Relaxed structures from a DFT study of Mn at the coincidence interface of Rh(111) with β-Si3N4(0001)

They can include metastable forms and reference structures, such as a clean host or a free molecule. Learned potentials proposed many of the starting structures, and made any amorphous part.

A periodic cell (MnN96Rh124Si72, net moment 2.7 μB), relaxed in r2SCAN with the first 67 atoms held:
293
Lattice="13.4368 0 0 -6.7184 11.6366 0 0 0 22.7301" pbc="T T T"
Rh 10.272 2.327 1.402
Rh 6.217 4.758 1.366
Rh -0.51 6.887 1.366
Rh 3.595 9.337 1.402
Rh -5.709 11.634 1.366
Rh -0.433 11.614 1.402
Rh -0.466 2.345 1.535
Rh 4.921 2.306 1.535
Rh 8.904 4.659 1.485
Rh 2.261 6.991 1.535
Rh -1.768 9.264 1.485
Rh 6.298 9.356 1.485
Rh 11.728 0.051 1.618
Rh 7.529 2.377 1.618
Rh 0.896 9.215 1.618
Rh 3.647 0.031 1.661
Rh 8.957 0.002 1.681
Rh 2.267 2.318 1.717
Rh -1.8 4.586 1.661
Rh 0.871 4.637 1.717
Rh 3.578 4.687 1.717
Rh -3.114 6.835 1.651
Rh 4.869 7.025 1.661
Rh 7.474 7.039 1.651
Rh -4.362 9.404 1.651
N 11.208 1.064 20.898
N 2.041 1.397 20.892
N 6.912 1.42 20.898
N 4.489 4.951 20.892
N 0.186 5.294 20.892
N 8.804 5.269 20.897
N -2.246 8.872 20.897
N 6.876 9.138 20.897
N 2.033 9.158 20.898
Si 5.164 1.6 20.961
Si -1.199 2.488 20.961
Si 9.484 3.67 20.998
Si -1.53 5.523 21.014
Si 5.545 6.323 21.014
Si 2.751 7.554 20.961
Si 5.152 9.348 20.998
Si -1.201 10.26 20.998
Si -4.018 11.432 21.014
N -2.229 3.908 21.07
N 4.496 7.736 21.07
N -2.269 11.634 21.07
N 2.239 3.881 22.198
N 8.957 0.002 22.286
Si 10.708 0.246 22.33
Si 7.87 1.396 22.33
Si 1.521 2.25 22.301
N -0.155 2.424 22.279
N 4.697 2.535 22.279
Si 4.01 4.075 22.301
Si 1.185 5.318 22.301
N 2.175 6.682 22.279
N -4.48 7.76 22.282
Si 1.574 10 22.33
N 9.006 2.753 22.417
Si 8.342 6.039 22.371
N 6.59 6.101 22.415
N -1.86 6.539 22.415
Si -2.683 8.087 22.371
Si 7.775 9.152 22.371
N 4.597 10.22 22.417
N -0.169 10.305 22.417
N -4.733 10.638 22.415
Rh 6.286 1.536 3.693
Rh 11.62 1.553 3.688
Rh 8.929 6.185 3.748
Rh -3.099 8.519 3.745
Rh 2.251 8.559 3.691
Rh 0.884 1.532 3.762
Rh 3.63 1.555 3.823
Rh 8.955 1.567 3.794
Rh -0.468 3.839 3.828
Rh 4.95 3.881 3.764
Rh 7.605 3.892 3.812
Rh 10.3 3.858 3.803
Rh -1.78 6.192 3.792
Rh 0.884 6.225 3.761
Rh 3.562 6.247 3.826
Rh 6.255 6.203 3.793
Rh -0.448 8.519 3.804
Rh 4.912 8.55 3.795
Rh 7.61 8.572 3.754
Rh -4.474 10.878 3.79
Rh -1.773 10.869 3.804
Rh 0.884 10.858 3.795
Rh 3.597 10.86 3.801
Rh 6.286 10.866 3.804
Rh 2.241 3.878 3.876
Rh -4.476 7.759 5.881
Rh 2.226 0.788 5.95
Rh 4.958 0.79 5.984
Rh 7.625 0.792 5.955
Rh 10.311 0.767 5.956
Rh 12.976 0.779 5.976
Rh 0.878 3.105 6.013
Rh 3.596 3.084 6.015
Rh 6.28 3.09 5.984
Rh 8.968 3.115 5.993
Rh 11.644 3.077 5.992
Rh -3.138 5.433 5.966
Rh -0.425 5.438 5.953
Rh 2.256 5.449 6.01
Rh 4.926 5.414 5.954
Rh 7.609 5.434 5.969
Rh -1.782 7.753 5.965
Rh 0.908 7.77 5.976
Rh 3.569 7.777 5.986
Rh 6.279 7.769 5.965
Rh -5.819 10.092 5.975
Rh -3.126 10.083 5.954
Rh -0.455 10.089 5.986
Rh 2.223 10.084 5.954
Rh 4.926 10.082 5.975
Rh 0.881 0.004 8.134
Rh 3.563 0.029 8.09
Rh 8.968 0.002 8.133
Rh 6.278 4.629 8.136
Rh -1.748 4.665 8.099
Rh 4.928 6.947 8.099
Rh -3.175 7.009 8.138
Rh -0.425 6.997 8.129
Rh 7.657 7.007 8.128
Rh -4.474 9.265 8.129
Rh 6.279 0.046 8.155
Rh 2.232 2.322 8.167
Rh 10.341 2.307 8.155
Rh 7.656 2.375 8.198
Rh 3.595 4.646 8.161
Rh 0.906 4.665 8.164
Rh 8.996 4.672 8.182
Rh -1.818 9.335 8.173
Rh 0.848 9.321 8.178
Rh 3.554 9.293 8.154
Rh 6.275 9.265 8.191
Rh 4.957 11.58 8.193
Rh -0.422 2.321 8.273
Rh 4.929 2.344 8.274
Rh 2.234 6.967 8.267
Rh 6.333 6.218 10.184
Rh -1.813 6.27 10.185
Rh -4.503 10.805 10.174
Rh 9.011 1.559 10.328
Rh 10.486 3.834 10.3
Rh 2.246 3.872 10.296
Rh 4.794 8.401 10.288
Rh 3.574 10.814 10.327
Rh 0.879 10.904 10.316
Rh -1.836 11.017 10.295
Rh 11.644 1.415 10.364
Rh 6.408 1.622 10.367
Rh 9.011 6.203 10.447
Rh -3.122 8.558 10.449
Rh -0.477 8.58 10.413
Rh 2.112 8.613 10.363
Rh 6.272 10.767 10.419
Rh 0.943 1.459 10.511
Rh 3.564 1.703 10.513
Rh -0.285 3.825 10.521
Rh 4.986 3.942 10.516
Rh 7.691 3.93 10.476
Rh 3.478 6.092 10.517
Rh 0.817 6.209 10.508
Mn 7.61 8.508 10.577
N 2.078 1.352 12.282
Si 9.312 3.684 12.33
N 4.489 4.995 12.276
N 0.14 5.267 12.277
N 8.628 5.269 12.276
Si -1.584 5.556 12.317
Si 5.594 6.351 12.313
N -2.21 8.723 12.304
N 6.964 9.259 12.313
Si 5.261 9.484 12.328
Si -1.151 10.073 12.327
Si -4.023 11.353 12.319
N 11.232 1.208 12.391
N 6.767 1.367 12.391
Si 5.077 1.55 12.371
Si -1.191 2.576 12.372
N 11.078 3.946 12.386
Si 2.822 7.496 12.368
N 4.588 7.826 12.386
N 2.138 9.053 12.389
N -2.242 11.491 12.383
N 2.235 3.872 13.583
N 2.233 11.633 13.614
Si 10.693 0.239 13.677
Si 7.873 1.382 13.677
Si 1.557 2.27 13.677
Si 3.961 4.087 13.676
Si 1.189 5.262 13.677
Si 8.222 6.156 13.708
N 8.941 7.748 13.667
Si -2.758 7.921 13.72
Si 7.929 9.176 13.73
Si 1.572 10.003 13.674
N -0.179 10.142 13.75
N -0.175 2.503 13.773
N 4.628 2.471 13.771
N 8.875 2.825 13.755
N -2.042 6.346 13.785
N 6.506 6.337 13.783
N 2.254 6.648 13.77
N 4.722 10.289 13.755
N -4.486 10.57 13.791
N 4.48 4.906 15.149
N 11.193 1.04 15.169
N 2.006 1.413 15.152
N 6.93 1.417 15.169
Si 5.189 1.61 15.187
Si -1.203 2.45 15.187
Si 9.431 3.681 15.178
N 11.188 3.866 15.156
N 0.219 5.306 15.15
N 8.719 5.29 15.16
Si -1.533 5.474 15.195
Si 5.501 6.34 15.194
Si 2.719 7.566 15.184
N 4.468 7.765 15.155
N -2.24 8.783 15.167
N 2.017 9.172 15.167
N 6.934 9.188 15.177
Si 5.185 9.38 15.179
Si -1.196 10.201 15.175
Si -3.982 11.448 15.197
N -2.232 11.633 15.155
Si 10.699 0.191 16.599
Si 7.914 1.414 16.599
Si 1.527 2.266 16.595
N -0.223 2.44 16.622
N 4.71 2.465 16.622
N 8.938 2.848 16.627
N 2.236 3.877 16.579
Si 3.985 4.068 16.595
Si 1.195 5.296 16.594
Si 8.243 6.146 16.605
N -2.009 6.339 16.635
N 6.49 6.32 16.632
N 2.221 6.725 16.622
N 8.953 7.755 16.606
Si -2.735 7.945 16.61
Si 7.915 9.175 16.614
Si 1.529 10.026 16.597
N -0.225 10.194 16.623
N 4.71 10.225 16.628
N -4.493 10.606 16.638
N 2.235 11.635 16.591
N 11.209 1.026 18.046
N 1.999 1.408 18.041
N 6.94 1.438 18.047
N 4.495 4.907 18.04
N 0.216 5.319 18.041
N 8.72 5.288 18.049
N 1.998 9.171 18.045
Si 5.186 1.608 18.063
Si -1.204 2.459 18.063
Si 9.448 3.686 18.074
N 11.194 3.88 18.087
Si -1.536 5.492 18.087
Si 5.52 6.338 18.085
Si 2.728 7.567 18.062
N 4.478 7.756 18.087
N -2.226 8.788 18.051
N 6.934 9.195 18.055
Si 5.182 9.366 18.075
Si -1.202 10.219 18.073
Si -3.992 11.441 18.088
N -2.243 11.635 18.087
N 8.956 0.001 19.509
Si 10.705 0.183 19.481
Si 7.924 1.424 19.481
Si 1.523 2.268 19.476
N -0.227 2.452 19.494
N 4.707 2.459 19.495
N 8.96 2.844 19.525
N 2.238 3.88 19.49
Si 3.991 4.066 19.476
Si 1.2 5.305 19.476
Si 8.257 6.144 19.492
N 6.507 6.317 19.532
N -2.009 6.357 19.533
N 2.233 6.728 19.495
N 8.956 7.758 19.515
Si -2.733 7.959 19.494
Si 7.909 9.171 19.495
Si 1.522 10.031 19.48
N -0.226 10.219 19.523
N 4.696 10.212 19.525
N -4.503 10.599 19.535

A periodic cell (MnN96Rh124Si72, net moment 4 μB), relaxed in r2SCAN with the first 67 atoms held:
293
Lattice="13.4368 0 0 -6.7184 11.6366 0 0 0 22.7301" pbc="T T T"
Rh 10.272 2.327 1.402
Rh 6.217 4.758 1.366
Rh -0.51 6.887 1.366
Rh 3.595 9.337 1.402
Rh -5.709 11.634 1.366
Rh -0.433 11.614 1.402
Rh -0.466 2.345 1.535
Rh 4.921 2.306 1.535
Rh 8.904 4.659 1.485
Rh 2.261 6.991 1.535
Rh -1.768 9.264 1.485
Rh 6.298 9.356 1.485
Rh 11.728 0.051 1.618
Rh 7.529 2.377 1.618
Rh 0.896 9.215 1.618
Rh 3.647 0.031 1.661
Rh 8.957 0.002 1.681
Rh 2.267 2.318 1.717
Rh -1.8 4.586 1.661
Rh 0.871 4.637 1.717
Rh 3.578 4.687 1.717
Rh -3.114 6.835 1.651
Rh 4.869 7.025 1.661
Rh 7.474 7.039 1.651
Rh -4.362 9.404 1.651
N 11.208 1.064 20.898
N 2.041 1.397 20.892
N 6.912 1.42 20.898
N 4.489 4.951 20.892
N 0.186 5.294 20.892
N 8.804 5.269 20.897
N -2.246 8.872 20.897
N 6.876 9.138 20.897
N 2.033 9.158 20.898
Si 5.164 1.6 20.961
Si -1.199 2.488 20.961
Si 9.484 3.67 20.998
Si -1.53 5.523 21.014
Si 5.545 6.323 21.014
Si 2.751 7.554 20.961
Si 5.152 9.348 20.998
Si -1.201 10.26 20.998
Si -4.018 11.432 21.014
N -2.229 3.908 21.07
N 4.496 7.736 21.07
N -2.269 11.634 21.07
N 2.239 3.881 22.198
N 8.957 0.002 22.286
Si 10.708 0.246 22.33
Si 7.87 1.396 22.33
Si 1.521 2.25 22.301
N -0.155 2.424 22.279
N 4.697 2.535 22.279
Si 4.01 4.075 22.301
Si 1.185 5.318 22.301
N 2.175 6.682 22.279
N -4.48 7.76 22.282
Si 1.574 10 22.33
N 9.006 2.753 22.417
Si 8.342 6.039 22.371
N 6.59 6.101 22.415
N -1.86 6.539 22.415
Si -2.683 8.087 22.371
Si 7.775 9.152 22.371
N 4.597 10.22 22.417
N -0.169 10.305 22.417
N -4.733 10.638 22.415
Rh 6.277 1.536 3.686
Rh 11.623 1.557 3.684
Rh 8.926 6.186 3.75
Rh -3.103 8.52 3.749
Rh 2.251 8.551 3.687
Rh 7.608 8.572 3.75
Rh 0.881 1.532 3.762
Rh 3.628 1.554 3.824
Rh 8.955 1.561 3.803
Rh -0.471 3.84 3.827
Rh 4.95 3.88 3.764
Rh 7.606 3.885 3.811
Rh 10.295 3.857 3.807
Rh -1.782 6.194 3.792
Rh 0.882 6.228 3.76
Rh 3.559 6.247 3.825
Rh 6.253 6.203 3.793
Rh -0.45 8.525 3.811
Rh 4.909 8.553 3.8
Rh -4.474 10.878 3.791
Rh -1.771 10.868 3.807
Rh 0.886 10.857 3.804
Rh 3.59 10.86 3.809
Rh 6.279 10.865 3.812
Rh 2.239 3.877 3.875
Rh 2.222 0.792 5.944
Rh -0.427 5.438 5.945
Rh 4.92 5.409 5.945
Rh 8.956 7.759 5.883
Rh 4.952 0.787 5.989
Rh 7.617 0.79 5.96
Rh 10.31 0.766 5.961
Rh 12.97 0.781 5.98
Rh 0.871 3.105 6.013
Rh 3.593 3.083 6.013
Rh 6.276 3.086 5.984
Rh 8.966 3.105 6.005
Rh 11.639 3.076 5.994
Rh 7.605 5.424 5.966
Rh 10.293 5.431 5.966
Rh 2.251 5.451 6.01
Rh -1.784 7.755 5.966
Rh 0.905 7.772 5.982
Rh 3.563 7.776 5.992
Rh 6.272 7.766 5.963
Rh -5.824 10.095 5.97
Rh -3.132 10.08 5.966
Rh -0.454 10.092 6.004
Rh 2.222 10.082 5.961
Rh 4.922 10.079 6.004
Rh 0.886 0.009 8.129
Rh 3.536 0.027 8.095
Mn 8.957 0 8.145
Rh 6.266 4.641 8.134
Rh -1.745 4.681 8.1
Rh 4.927 6.931 8.097
Rh -3.176 7.006 8.134
Rh -0.439 6.986 8.132
Rh 7.652 7.005 8.129
Rh -4.482 9.264 8.135
Rh 6.272 0.048 8.165
Rh 2.229 2.328 8.165
Rh 10.34 2.303 8.168
Rh 7.647 2.374 8.204
Rh 3.585 4.646 8.158
Rh 0.902 4.664 8.16
Rh 8.994 4.671 8.186
Rh -1.825 9.335 8.185
Rh 0.833 9.314 8.205
Rh 3.542 9.289 8.166
Rh 6.262 9.271 8.186
Rh 4.95 11.585 8.203
Rh -0.43 2.321 8.27
Rh 4.922 2.343 8.271
Rh 2.227 6.968 8.268
Rh 6.341 6.2 10.187
Rh -1.824 6.271 10.189
Rh -4.52 10.806 10.186
Rh 9.006 1.541 10.335
Rh 2.242 3.877 10.296
Rh 10.471 3.85 10.296
Rh 4.819 8.403 10.296
Rh 3.55 10.823 10.336
Rh 0.881 10.908 10.333
Rh -1.852 11.017 10.294
Rh 11.639 1.406 10.361
Rh 6.401 1.622 10.363
Rh 2.113 8.607 10.36
Rh 0.932 1.469 10.512
Rh 3.549 1.704 10.512
Rh -0.296 3.828 10.512
Rh 4.981 3.948 10.51
Rh 7.686 3.924 10.467
Rh 3.466 6.099 10.515
Rh 0.807 6.212 10.506
Rh 8.992 6.208 10.456
Rh 7.592 8.5 10.471
Rh -3.155 8.565 10.469
Rh -0.522 8.575 10.453
Rh 6.271 10.778 10.45
N 2.079 1.364 12.28
Si 9.312 3.69 12.326
N 4.491 4.997 12.276
N 0.143 5.27 12.277
N 8.63 5.273 12.283
Si -1.58 5.553 12.317
Si 5.598 6.347 12.315
N -2.171 8.717 12.29
N 6.971 9.275 12.29
Si 5.26 9.484 12.325
Si -1.137 10.095 12.326
Si -4.021 11.367 12.317
N 11.233 1.21 12.388
N 6.771 1.364 12.389
Si 5.08 1.557 12.367
Si -1.19 2.577 12.367
N 11.079 3.946 12.384
Si 2.827 7.5 12.367
N 4.596 7.825 12.384
N 2.149 9.061 12.387
N -2.24 11.499 12.384
N 8.957 -0.001 13.611
N 2.238 3.878 13.586
Si 10.698 0.243 13.676
Si 7.876 1.385 13.677
Si 1.559 2.276 13.677
Si 3.964 4.09 13.676
Si 1.192 5.267 13.676
Si 8.231 6.165 13.709
N 8.957 7.754 13.663
Si -2.741 7.923 13.713
Si 7.943 9.178 13.714
Si 1.579 10.007 13.675
N -0.174 2.506 13.77
N 4.633 2.475 13.769
N 8.877 2.827 13.752
N -2.036 6.346 13.784
N 6.513 6.345 13.783
N 2.256 6.654 13.769
N -0.171 10.151 13.751
N 4.73 10.292 13.751
N -4.48 10.576 13.785
N 4.485 4.91 15.149
N 4.49 -0.001 15.155
N 11.198 1.042 15.168
N 2.008 1.417 15.151
N 6.934 1.419 15.168
Si 5.192 1.613 15.185
Si -1.2 2.453 15.185
Si 9.433 3.685 15.175
N 11.19 3.868 15.155
N 0.222 5.308 15.15
N 8.723 5.295 15.16
Si -1.53 5.475 15.195
Si 5.506 6.344 15.194
Si 2.723 7.569 15.184
N 4.472 7.768 15.154
N -2.231 8.786 15.162
N 2.021 9.175 15.167
N 6.942 9.19 15.163
Si 5.192 9.381 15.175
Si -1.191 10.206 15.175
Si -3.978 11.452 15.195
N 8.957 0 16.59
Si 10.703 0.192 16.598
Si 7.917 1.416 16.599
Si 1.53 2.268 16.595
N -0.221 2.442 16.621
N 4.713 2.467 16.621
N 8.94 2.85 16.625
N 2.239 3.879 16.579
Si 3.988 4.07 16.594
Si 1.198 5.298 16.594
Si 8.247 6.148 16.605
N -2.006 6.341 16.634
N 6.493 6.323 16.633
N 2.224 6.728 16.621
N -4.48 7.758 16.603
Si -2.731 7.948 16.607
Si 7.918 9.177 16.607
Si 1.532 10.028 16.598
N -0.221 10.197 16.624
N 4.716 10.226 16.624
N -4.49 10.609 16.634
N 11.211 1.027 18.045
N 2.001 1.409 18.041
N 6.941 1.44 18.046
N 4.497 4.909 18.04
N 0.218 5.321 18.04
N 8.722 5.29 18.049
N -2.224 8.789 18.049
N 2.001 9.172 18.045
N 6.937 9.196 18.049
N 4.477 -0.001 18.086
Si 5.188 1.609 18.062
Si -1.202 2.461 18.062
Si 9.449 3.688 18.073
N -2.241 3.881 18.086
Si -1.534 5.493 18.086
Si 5.522 6.34 18.085
Si 2.73 7.569 18.062
N 4.48 7.758 18.086
Si 5.185 9.367 18.073
Si -1.2 10.22 18.073
Si -3.991 11.442 18.086
N 8.957 0.001 19.508
Si 10.706 0.184 19.481
Si 7.925 1.425 19.481
Si 1.523 2.269 19.476
N -0.226 2.452 19.494
N 4.708 2.46 19.494
N 8.961 2.844 19.524
N 2.239 3.88 19.49
Si 3.992 4.066 19.476
Si 1.201 5.305 19.476
Si 8.257 6.145 19.492
N 6.508 6.319 19.532
N -2.008 6.358 19.533
N 2.234 6.729 19.494
N -4.48 7.759 19.513
Si -2.733 7.96 19.493
Si 7.909 9.171 19.493
Si 1.523 10.032 19.48
N -0.225 10.22 19.523
N 4.698 10.213 19.523
N -4.503 10.6 19.533

A periodic cell (MnN96Rh124Si72, net moment 2.8 μB), relaxed in r2SCAN with the first 67 atoms held:
293
Lattice="13.4368 0 0 -6.7184 11.6366 0 0 0 22.7301" pbc="T T T"
Rh 10.272 2.327 1.402
Rh 6.217 4.758 1.366
Rh -0.51 6.887 1.366
Rh 3.595 9.337 1.402
Rh -5.709 11.634 1.366
Rh -0.433 11.614 1.402
Rh -0.466 2.345 1.535
Rh 4.921 2.306 1.535
Rh 8.904 4.659 1.485
Rh 2.261 6.991 1.535
Rh -1.768 9.264 1.485
Rh 6.298 9.356 1.485
Rh 11.728 0.051 1.618
Rh 7.529 2.377 1.618
Rh 0.896 9.215 1.618
Rh 3.647 0.031 1.661
Rh 8.957 0.002 1.681
Rh 2.267 2.318 1.717
Rh -1.8 4.586 1.661
Rh 0.871 4.637 1.717
Rh 3.578 4.687 1.717
Rh -3.114 6.835 1.651
Rh 4.869 7.025 1.661
Rh 7.474 7.039 1.651
Rh -4.362 9.404 1.651
N 11.208 1.064 20.898
N 2.041 1.397 20.892
N 6.912 1.42 20.898
N 4.489 4.951 20.892
N 0.186 5.294 20.892
N 8.804 5.269 20.897
N -2.246 8.872 20.897
N 6.876 9.138 20.897
N 2.033 9.158 20.898
Si 5.164 1.6 20.961
Si -1.199 2.488 20.961
Si 9.484 3.67 20.998
Si -1.53 5.523 21.014
Si 5.545 6.323 21.014
Si 2.751 7.554 20.961
Si 5.152 9.348 20.998
Si -1.201 10.26 20.998
Si -4.018 11.432 21.014
N -2.229 3.908 21.07
N 4.496 7.736 21.07
N -2.269 11.634 21.07
N 2.239 3.881 22.198
N 8.957 0.002 22.286
Si 10.708 0.246 22.33
Si 7.87 1.396 22.33
Si 1.521 2.25 22.301
N -0.155 2.424 22.279
N 4.697 2.535 22.279
Si 4.01 4.075 22.301
Si 1.185 5.318 22.301
N 2.175 6.682 22.279
N -4.48 7.76 22.282
Si 1.574 10 22.33
N 9.006 2.753 22.417
Si 8.342 6.039 22.371
N 6.59 6.101 22.415
N -1.86 6.539 22.415
Si -2.683 8.087 22.371
Si 7.775 9.152 22.371
N 4.597 10.22 22.417
N -0.169 10.305 22.417
N -4.733 10.638 22.415
Rh 6.284 1.531 3.692
Rh 11.614 1.548 3.689
Rh 8.924 6.182 3.747
Rh -3.106 8.517 3.749
Rh 2.247 8.556 3.692
Rh 0.879 1.53 3.765
Rh 3.627 1.551 3.824
Rh 8.951 1.561 3.798
Rh -0.475 3.837 3.824
Rh 4.947 3.878 3.764
Rh 7.601 3.887 3.806
Rh 10.294 3.856 3.802
Rh -1.783 6.19 3.791
Rh 0.879 6.224 3.765
Rh 3.557 6.244 3.825
Rh 6.25 6.201 3.792
Rh -0.453 8.52 3.806
Rh 4.903 8.546 3.802
Rh 7.605 8.569 3.752
Rh -4.478 10.876 3.79
Rh -1.774 10.867 3.803
Rh 0.882 10.851 3.798
Rh 3.589 10.855 3.802
Rh 6.278 10.861 3.808
Rh 2.238 3.876 3.872
Rh 2.22 0.785 5.948
Rh 8.952 7.756 5.88
Rh 4.948 0.785 5.987
Rh 7.616 0.785 5.957
Rh 10.303 0.76 5.958
Rh 12.966 0.774 5.981
Rh 0.87 3.091 5.993
Rh 3.586 3.082 6.011
Rh 6.272 3.086 5.982
Rh 8.96 3.111 5.99
Rh 11.637 3.073 5.989
Rh -0.431 5.434 5.955
Rh 2.246 5.444 6.011
Rh 4.918 5.408 5.954
Rh 7.6 5.425 5.964
Rh 10.293 5.429 5.963
Rh -1.794 7.751 5.956
Rh 0.894 7.764 5.984
Rh 3.556 7.77 5.991
Rh 6.269 7.763 5.96
Rh -5.826 10.092 5.97
Rh -3.138 10.077 5.964
Rh -0.464 10.082 5.996
Rh 2.216 10.078 5.96
Rh 4.925 10.073 5.994
Rh 0.867 0.009 8.133
Rh 3.546 0.023 8.094
Rh 6.267 4.627 8.137
Rh -1.755 4.664 8.099
Rh 4.918 6.941 8.099
Rh -3.181 7.004 8.121
Rh -0.433 6.986 8.142
Rh 7.648 7.004 8.123
Rh -4.485 9.262 8.135
Rh 2.234 11.628 8.141
Rh 6.266 0.038 8.158
Rh 2.221 2.319 8.156
Rh 10.328 2.298 8.157
Rh 7.644 2.366 8.191
Rh 3.582 4.649 8.168
Rh 0.898 4.668 8.169
Rh 8.989 4.668 8.178
Rh -1.832 9.327 8.179
Rh 0.828 9.307 8.211
Rh 3.541 9.284 8.162
Rh 6.259 9.264 8.182
Rh 4.94 11.578 8.192
Rh -0.435 2.32 8.267
Rh 4.915 2.344 8.269
Rh 2.226 6.969 8.257
Rh -1.839 6.248 10.181
Rh 6.344 6.197 10.181
Rh -4.523 10.804 10.182
Rh 8.995 1.551 10.324
Rh 2.238 3.848 10.283
Rh 10.463 3.831 10.293
Rh 4.796 8.386 10.299
Rh 3.557 10.806 10.34
Rh 0.849 10.892 10.336
Rh -1.861 11.032 10.296
Rh 11.621 1.39 10.363
Rh 6.393 1.626 10.366
Rh 2.093 8.598 10.377
Rh 6.258 10.775 10.441
Rh 0.929 1.467 10.521
Rh 3.553 1.696 10.503
Rh -0.315 3.817 10.465
Rh 7.68 3.912 10.456
Rh 4.962 3.964 10.504
Rh 3.374 6.098 10.543
Rh 8.976 6.21 10.456
Rh 7.589 8.498 10.469
Rh -3.164 8.554 10.461
Rh -0.543 8.577 10.456
Mn 0.762 6.202 10.579
N 2.082 1.367 12.283
Si 9.324 3.696 12.329
N 4.48 5.01 12.275
N 0.159 5.309 12.298
N 8.646 5.278 12.286
Si -1.561 5.552 12.316
Si 5.609 6.344 12.312
N -2.136 8.714 12.272
N 6.981 9.274 12.287
Si 5.273 9.491 12.324
Si -1.117 10.109 12.327
Si -4.018 11.371 12.315
N 11.251 1.211 12.39
N 6.773 1.368 12.391
Si 5.082 1.561 12.368
Si -1.171 2.577 12.359
N 11.095 3.944 12.377
Si 2.863 7.515 12.395
N 4.62 7.83 12.389
N 2.171 9.07 12.397
N -2.236 11.5 12.385
N 8.966 0.006 13.616
N 2.242 3.885 13.593
Si 10.708 0.247 13.676
Si 7.883 1.391 13.676
Si 1.566 2.283 13.68
Si 3.967 4.097 13.676
Si 1.196 5.278 13.689
Si 8.243 6.17 13.709
N -4.465 7.761 13.656
Si -2.723 7.926 13.702
Si 7.953 9.181 13.711
Si 1.59 10.014 13.682
N -0.165 2.511 13.771
N 4.636 2.481 13.768
N 8.885 2.833 13.753
N -2.032 6.346 13.782
N 6.523 6.343 13.781
N 2.267 6.664 13.784
N -0.16 10.157 13.757
N 4.741 10.296 13.752
N -4.472 10.58 13.784
N 4.497 0.003 15.154
N 11.205 1.047 15.168
N 2.015 1.421 15.152
N 6.939 1.424 15.167
Si 5.197 1.618 15.184
Si -1.194 2.458 15.183
Si 9.44 3.689 15.176
N 11.196 3.872 15.154
N 4.491 4.914 15.15
N 0.227 5.316 15.16
N 8.731 5.3 15.162
Si -1.525 5.48 15.195
Si 5.514 6.346 15.193
Si 2.732 7.576 15.197
N 4.481 7.772 15.157
N -2.222 8.788 15.156
N 2.031 9.182 15.175
N 6.95 9.191 15.16
Si 5.201 9.385 15.175
Si -1.184 10.21 15.176
Si -3.972 11.456 15.194
N 8.962 0.005 16.592
Si 10.709 0.196 16.598
Si 7.922 1.421 16.598
Si 1.534 2.272 16.596
N -0.217 2.446 16.622
N 4.717 2.47 16.62
N 8.944 2.854 16.625
N 2.243 3.883 16.582
Si 3.992 4.074 16.594
Si 1.203 5.302 16.6
Si 8.253 6.151 16.606
N -2.002 6.345 16.633
N 6.499 6.326 16.634
N 2.23 6.731 16.629
N -4.474 7.761 16.601
Si -2.726 7.951 16.603
Si 7.924 9.18 16.606
Si 1.537 10.034 16.602
N -0.217 10.2 16.627
N 4.722 10.23 16.623
N -4.485 10.611 16.633
N 11.214 1.029 18.046
N 2.003 1.411 18.041
N 6.944 1.442 18.045
N 4.501 4.911 18.041
N 0.22 5.324 18.043
N 8.725 5.292 18.05
N -2.221 8.791 18.047
N 2.004 9.176 18.049
N 6.94 9.198 18.048
N 4.479 0.001 18.086
Si 5.19 1.611 18.061
Si -1.199 2.463 18.062
Si 9.453 3.69 18.074
N -2.238 3.884 18.086
Si -1.531 5.496 18.086
Si 5.526 6.342 18.085
Si 2.735 7.572 18.067
N 4.484 7.761 18.088
Si 5.189 9.37 18.073
Si -1.198 10.223 18.074
Si -3.988 11.444 18.086
N 8.958 0.003 19.509
Si 10.708 0.185 19.48
Si 7.926 1.426 19.481
Si 1.525 2.27 19.477
N -0.225 2.454 19.495
N 4.709 2.461 19.494
N 8.963 2.846 19.523
N 2.24 3.881 19.491
Si 3.994 4.067 19.476
Si 1.202 5.306 19.478
Si 8.259 6.147 19.493
N 6.51 6.32 19.533
N -2.007 6.359 19.533
N 2.236 6.729 19.496
N -4.479 7.76 19.513
Si -2.731 7.961 19.491
Si 7.91 9.173 19.493
Si 1.524 10.034 19.482
N -0.224 10.221 19.525
N 4.7 10.214 19.523
N -4.501 10.601 19.532
